Relaxed structures from a DFT study of atomic Cl adsorbed on Ge(100)-(2×1), with one H on each dimer atom

They can include metastable forms and reference structures, such as a clean host or a free molecule. Learned potentials proposed many of the starting structures, and made any amorphous part.

A slab (ClGe56H24, net moment 1 μB), relaxed in r2SCAN+rVV10 with the first 32 atoms held:
81
Lattice="11.3135 0 0 0 11.3135 0 0 0 28" pbc="T T F"
H 3.677 0.849 5.007
H 9.331 0.846 5
H 4.808 1.98 5.007
H 10.467 1.982 5
H 0.846 3.674 5
H 6.505 3.677 5.007
H 1.982 4.811 5
H 7.637 4.808 5.007
H 3.674 6.503 5
H 9.334 6.505 5.007
H 4.811 7.639 5
H 10.465 7.637 5.007
H 0.849 9.334 5.007
H 6.503 9.331 5
H 1.98 10.465 5.007
H 7.639 10.467 5
Ge 2.828 0 5.937
Ge 8.485 0 5.937
Ge 0 2.828 5.937
Ge 5.657 2.828 5.937
Ge 2.828 5.657 5.937
Ge 8.485 5.657 5.937
Ge 0 8.485 5.937
Ge 5.657 8.485 5.937
Ge 1.414 1.414 7.352
Ge 7.071 1.414 7.352
Ge 4.243 4.243 7.352
Ge 9.899 4.243 7.352
Ge 1.414 7.071 7.352
Ge 7.071 7.071 7.352
Ge 4.243 9.899 7.352
Ge 9.899 9.899 7.352
Ge 11.291 0.024 8.76
Ge 2.815 2.84 8.761
Ge 8.5 2.807 8.773
Ge 0.027 5.633 8.763
Ge 5.645 5.67 8.762
Ge 2.852 8.458 8.763
Ge 8.461 8.507 8.761
Ge 5.679 11.299 8.773
Ge 4.263 1.444 10.12
Ge 7.041 4.222 10.12
Ge 9.901 7.072 10.083
Ge 1.413 9.897 10.082
Ge 1.435 4.243 10.249
Ge 4.242 7.05 10.249
Ge 9.904 1.418 10.259
Ge 7.067 9.895 10.259
Ge 8.493 5.645 11.442
Ge 0.001 8.484 11.447
Ge 2.84 11.306 11.442
Ge 5.559 2.925 11.548
Ge 8.475 0.01 11.721
Ge 0.025 2.832 11.725
Ge 2.834 5.651 11.744
Ge 5.653 8.46 11.726
Ge 1.515 1.321 12.999
Ge 6.962 1.522 12.978
Ge 9.84 4.328 12.999
Ge 7.164 6.969 13
Ge 1.331 7.155 13.022
Ge 9.977 9.821 12.996
Ge 4.157 9.958 12.999
Ge 4.165 4.32 13.407
Ge 5.152 0.487 14.265
Ge 7.998 3.333 14.265
Ge 10.781 6.198 14.285
Ge 9.014 7.954 14.261
Ge 2.287 9.018 14.285
Ge 0.531 10.784 14.261
Ge 3.36 2.201 14.358
Ge 6.284 5.125 14.358
Cl 2.971 5.517 15.184
H 5.56 0.073 15.689
H 8.412 2.925 15.689
H 11.133 5.818 15.728
H 8.615 8.346 15.693
H 2.666 8.665 15.728
H 0.138 11.183 15.693
H 2.919 2.406 15.814
H 6.08 5.565 15.814

A slab (ClGe56H24, net moment 1 μB), relaxed in r2SCAN+rVV10 with the first 32 atoms held:
81
Lattice="11.3135 0 0 0 11.3135 0 0 0 28" pbc="T T F"
H 3.677 0.849 5.007
H 9.331 0.846 5
H 4.808 1.98 5.007
H 10.467 1.982 5
H 0.846 3.674 5
H 6.505 3.677 5.007
H 1.982 4.811 5
H 7.637 4.808 5.007
H 3.674 6.503 5
H 9.334 6.505 5.007
H 4.811 7.639 5
H 10.465 7.637 5.007
H 0.849 9.334 5.007
H 6.503 9.331 5
H 1.98 10.465 5.007
H 7.639 10.467 5
Ge 2.828 0 5.937
Ge 8.485 0 5.937
Ge 0 2.828 5.937
Ge 5.657 2.828 5.937
Ge 2.828 5.657 5.937
Ge 8.485 5.657 5.937
Ge 0 8.485 5.937
Ge 5.657 8.485 5.937
Ge 1.414 1.414 7.352
Ge 7.071 1.414 7.352
Ge 4.243 4.243 7.352
Ge 9.899 4.243 7.352
Ge 1.414 7.071 7.352
Ge 7.071 7.071 7.352
Ge 4.243 9.899 7.352
Ge 9.899 9.899 7.352
Ge 11.291 0.026 8.757
Ge 2.81 2.85 8.755
Ge 8.509 2.812 8.756
Ge 0.002 5.644 8.756
Ge 5.636 5.682 8.76
Ge 2.858 8.464 8.753
Ge 8.462 8.5 8.764
Ge 5.685 11.279 8.766
Ge 4.25 1.416 10.083
Ge 7.086 4.259 10.084
Ge 9.881 7.064 10.111
Ge 1.423 9.903 10.069
Ge 9.896 1.421 10.249
Ge 1.396 4.239 10.225
Ge 4.242 7.072 10.256
Ge 7.067 9.871 10.274
Ge 2.837 0 11.44
Ge 5.68 2.847 11.438
Ge 0.011 8.493 11.425
Ge 8.473 5.646 11.506
Ge 8.483 0 11.698
Ge 0.01 2.832 11.707
Ge 2.793 5.669 11.678
Ge 5.649 8.454 11.765
Ge 4.275 4.16 12.92
Ge 1.504 1.333 12.989
Ge 6.984 1.492 12.99
Ge 9.854 4.321 13.03
Ge 1.326 7.163 12.992
Ge 10 9.836 12.96
Ge 4.157 9.988 13.015
Ge 7.164 6.971 13.11
Ge 3.366 2.32 14.244
Ge 0.529 10.79 14.25
Ge 5.121 0.547 14.264
Ge 8.079 3.225 14.308
Ge 10.796 6.213 14.284
Ge 9.063 8.012 14.266
Ge 2.289 9.023 14.261
Ge 6.677 5.206 14.809
H 5.288 5.057 15.441
H 5.51 0.183 15.706
H 2.974 2.712 15.677
H 8.56 2.714 15.674
H 11.207 5.844 15.716
H 8.742 8.492 15.683
H 2.659 8.637 15.702
H 0.132 11.167 15.686
Cl 7.808 5.852 16.621

A slab (ClGe56H24, net moment 1 μB), relaxed in r2SCAN+rVV10 with the first 32 atoms held:
81
Lattice="11.3135 0 0 0 11.3135 0 0 0 28" pbc="T T F"
H 3.677 0.849 5.007
H 9.331 0.846 5
H 4.808 1.98 5.007
H 10.467 1.982 5
H 0.846 3.674 5
H 6.505 3.677 5.007
H 1.982 4.811 5
H 7.637 4.808 5.007
H 3.674 6.503 5
H 9.334 6.505 5.007
H 4.811 7.639 5
H 10.465 7.637 5.007
H 0.849 9.334 5.007
H 6.503 9.331 5
H 1.98 10.465 5.007
H 7.639 10.467 5
Ge 2.828 0 5.937
Ge 8.485 0 5.937
Ge 0 2.828 5.937
Ge 5.657 2.828 5.937
Ge 2.828 5.657 5.937
Ge 8.485 5.657 5.937
Ge 0 8.485 5.937
Ge 5.657 8.485 5.937
Ge 1.414 1.414 7.352
Ge 7.071 1.414 7.352
Ge 4.243 4.243 7.352
Ge 9.899 4.243 7.352
Ge 1.414 7.071 7.352
Ge 7.071 7.071 7.352
Ge 4.243 9.899 7.352
Ge 9.899 9.899 7.352
Ge 11.291 0.025 8.758
Ge 8.505 2.807 8.759
Ge 2.805 2.851 8.758
Ge 0.023 5.633 8.757
Ge 5.636 5.677 8.759
Ge 2.852 8.463 8.757
Ge 8.463 8.507 8.758
Ge 5.681 11.29 8.758
Ge 4.243 1.415 10.082
Ge 7.072 4.245 10.091
Ge 9.898 7.067 10.081
Ge 1.412 9.899 10.083
Ge 9.899 1.418 10.253
Ge 1.412 4.241 10.255
Ge 4.243 7.07 10.251
Ge 7.072 9.899 10.254
Ge 11.311 8.483 11.438
Ge 2.844 11.307 11.445
Ge 5.659 2.816 11.452
Ge 8.494 5.652 11.451
Ge 8.49 0.002 11.71
Ge 11.308 2.834 11.72
Ge 2.823 5.66 11.71
Ge 5.66 8.479 11.709
Ge 1.486 1.326 12.996
Ge 7.002 1.495 13.011
Ge 4.317 4.169 13.005
Ge 9.822 4.33 13.024
Ge 7.157 6.988 12.997
Ge 1.326 7.154 12.996
Ge 9.982 9.815 12.992
Ge 4.167 9.968 13.005
Ge 5.142 0.514 14.261
Ge 3.365 2.288 14.256
Ge 7.956 3.362 14.273
Ge 6.191 5.127 14.257
Ge 10.781 6.205 14.27
Ge 9.013 7.962 14.254
Ge 2.296 9.011 14.255
Ge 0.531 10.771 14.255
H 5.514 0.139 15.705
H 8.318 2.986 15.719
H 5.805 5.51 15.695
H 11.161 5.867 15.717
H 8.633 8.346 15.694
H 2.671 8.631 15.697
H 0.155 11.139 15.696
H 1.509 2.711 15.854
Cl 0.35 2.911 16.42
